Relaxed structures from a DFT study of Te on Ta's site in Ta (Im-3m)

They can include metastable forms and reference structures, such as a clean host or a free molecule. Learned potentials proposed many of the starting structures, and made any amorphous part.

A periodic cell (Ta215Te), relaxed in r2SCAN:
216
Lattice="-9.9163 9.9163 9.9163 9.9163 -9.9163 9.9163 9.9163 9.9163 -9.9163" pbc="T T T"
Ta 8.224 8.224 -8.224
Ta 6.594 6.594 -6.594
Ta 9.916 6.609 -6.609
Ta 6.609 9.916 -6.609
Ta 4.958 4.958 -4.958
Ta 8.268 4.957 -4.957
Ta 11.565 4.957 -4.957
Ta 4.957 8.268 -4.957
Ta 8.266 8.266 -4.96
Ta 4.957 11.565 -4.957
Ta 3.322 3.322 -3.322
Ta 6.61 3.301 -3.301
Ta 9.916 3.304 -3.304
Ta 13.223 3.301 -3.301
Ta 3.301 6.61 -3.301
Ta 6.616 6.616 -3.307
Ta 9.916 6.612 -3.305
Ta 3.304 9.916 -3.304
Ta 6.612 9.916 -3.305
Ta 3.301 13.223 -3.301
Ta 1.692 1.692 -1.692
Ta 4.956 1.651 -1.651
Ta 8.263 1.653 -1.653
Ta 11.57 1.653 -1.653
Ta 14.877 1.651 -1.651
Ta 1.651 4.956 -1.651
Ta 8.265 4.958 -1.652
Ta 11.568 4.958 -1.652
Ta 1.653 8.263 -1.653
Ta 4.958 8.265 -1.652
Ta 8.264 8.264 -1.654
Ta 1.653 11.57 -1.653
Ta 4.958 11.568 -1.652
Ta 1.651 14.877 -1.651
Ta 4.959 4.959 -1.649
Te 0 0 0
Ta 3.32 0 0
Ta 6.624 0 0
Ta 9.916 0 0
Ta 13.209 0 0
Ta 16.513 0 0
Ta 0 3.32 0
Ta 3.308 3.308 0
Ta 6.611 3.305 0
Ta 9.916 3.306 0
Ta 13.221 3.305 0
Ta 0 6.624 0
Ta 3.305 6.611 0
Ta 6.612 6.612 0
Ta 9.916 6.611 0
Ta 0 9.916 0
Ta 3.306 9.916 0
Ta 6.611 9.916 0
Ta 0 13.209 0
Ta 3.305 13.221 0
Ta 0 16.513 0
Ta 4.959 4.959 1.649
Ta 1.692 -1.692 1.692
Ta 4.956 -1.651 1.651
Ta 8.263 -1.653 1.653
Ta 11.57 -1.653 1.653
Ta 14.877 -1.651 1.651
Ta -1.692 1.692 1.692
Ta 1.692 1.692 1.692
Ta 4.956 1.651 1.651
Ta 8.263 1.653 1.653
Ta 11.57 1.653 1.653
Ta 14.877 1.651 1.651
Ta -1.651 4.956 1.651
Ta 1.651 4.956 1.651
Ta 8.265 4.958 1.652
Ta 11.568 4.958 1.652
Ta -1.653 8.263 1.653
Ta 1.653 8.263 1.653
Ta 4.958 8.265 1.652
Ta 8.264 8.264 1.654
Ta -1.653 11.57 1.653
Ta 1.653 11.57 1.653
Ta 4.958 11.568 1.652
Ta -1.651 14.877 1.651
Ta 1.651 14.877 1.651
Ta 3.322 -3.322 3.322
Ta 6.61 -3.301 3.301
Ta 9.916 -3.304 3.304
Ta 13.223 -3.301 3.301
Ta 0 0 3.32
Ta 3.308 0 3.308
Ta 6.611 0 3.305
Ta 9.916 0 3.306
Ta 13.221 0 3.305
Ta -3.322 3.322 3.322
Ta 0 3.308 3.308
Ta 3.322 3.322 3.322
Ta 6.61 3.301 3.301
Ta 9.916 3.304 3.304
Ta 13.223 3.301 3.301
Ta -3.301 6.61 3.301
Ta 0 6.611 3.305
Ta 3.301 6.61 3.301
Ta 6.616 6.616 3.307
Ta 9.916 6.612 3.305
Ta -3.304 9.916 3.304
Ta 0 9.916 3.306
Ta 3.304 9.916 3.304
Ta 6.612 9.916 3.305
Ta -3.301 13.223 3.301
Ta 0 13.221 3.305
Ta 3.301 13.223 3.301
Ta 4.958 -4.958 4.958
Ta 8.268 -4.957 4.957
Ta 11.565 -4.957 4.957
Ta 1.651 -1.651 4.956
Ta 8.265 -1.652 4.958
Ta 11.568 -1.652 4.958
Ta 4.959 -1.649 4.959
Ta 4.959 1.649 4.959
Ta -1.651 1.651 4.956
Ta 1.651 1.651 4.956
Ta 8.265 1.652 4.958
Ta 11.568 1.652 4.958
Ta -4.958 4.958 4.958
Ta -1.649 4.959 4.959
Ta 1.649 4.959 4.959
Ta 4.958 4.958 4.958
Ta 8.268 4.957 4.957
Ta 11.565 4.957 4.957
Ta -4.957 8.268 4.957
Ta -1.652 8.265 4.958
Ta 1.652 8.265 4.958
Ta 4.957 8.268 4.957
Ta 8.266 8.266 4.96
Ta -4.957 11.565 4.957
Ta -1.652 11.568 4.958
Ta 1.652 11.568 4.958
Ta 4.957 11.565 4.957
Ta 6.594 -6.594 6.594
Ta 9.916 -6.609 6.609
Ta 3.301 -3.301 6.61
Ta 6.616 -3.307 6.616
Ta 9.916 -3.305 6.612
Ta 0 0 6.624
Ta 3.305 0 6.611
Ta 6.612 0 6.612
Ta 9.916 0 6.611
Ta -3.301 3.301 6.61
Ta 0 3.305 6.611
Ta 3.301 3.301 6.61
Ta 6.616 3.307 6.616
Ta 9.916 3.305 6.612
Ta -6.594 6.594 6.594
Ta -3.307 6.616 6.616
Ta 0 6.612 6.612
Ta 3.307 6.616 6.616
Ta 6.594 6.594 6.594
Ta 9.916 6.609 6.609
Ta -6.609 9.916 6.609
Ta -3.305 9.916 6.612
Ta 0 9.916 6.611
Ta 3.305 9.916 6.612
Ta 6.609 9.916 6.609
Ta 8.224 -8.224 8.224
Ta -8.224 8.224 8.224
Ta 8.224 8.224 8.224
Ta 4.957 -4.957 8.268
Ta 8.266 -4.96 8.266
Ta 1.653 -1.653 8.263
Ta 4.958 -1.652 8.265
Ta 8.264 -1.654 8.264
Ta -1.653 1.653 8.263
Ta 1.653 1.653 8.263
Ta 4.958 1.652 8.265
Ta 8.264 1.654 8.264
Ta -4.957 4.957 8.268
Ta -1.652 4.958 8.265
Ta 1.652 4.958 8.265
Ta 4.957 4.957 8.268
Ta 8.266 4.96 8.266
Ta -4.96 8.266 8.266
Ta -1.654 8.264 8.264
Ta 1.654 8.264 8.264
Ta 4.96 8.266 8.266
Ta 6.609 -6.609 9.916
Ta 3.304 -3.304 9.916
Ta 6.612 -3.305 9.916
Ta 0 0 9.916
Ta 3.306 0 9.916
Ta 6.611 0 9.916
Ta -3.304 3.304 9.916
Ta 0 3.306 9.916
Ta 3.304 3.304 9.916
Ta 6.612 3.305 9.916
Ta -6.609 6.609 9.916
Ta -3.305 6.612 9.916
Ta 0 6.611 9.916
Ta 3.305 6.612 9.916
Ta 6.609 6.609 9.916
Ta 4.957 -4.957 11.565
Ta 1.653 -1.653 11.57
Ta 4.958 -1.652 11.568
Ta -1.653 1.653 11.57
Ta 1.653 1.653 11.57
Ta 4.958 1.652 11.568
Ta -4.957 4.957 11.565
Ta -1.652 4.958 11.568
Ta 1.652 4.958 11.568
Ta 4.957 4.957 11.565
Ta 3.301 -3.301 13.223
Ta 0 0 13.209
Ta 3.305 0 13.221
Ta -3.301 3.301 13.223
Ta 0 3.305 13.221
Ta 3.301 3.301 13.223
Ta 1.651 -1.651 14.877
Ta -1.651 1.651 14.877
Ta 1.651 1.651 14.877
Ta 0 0 16.513
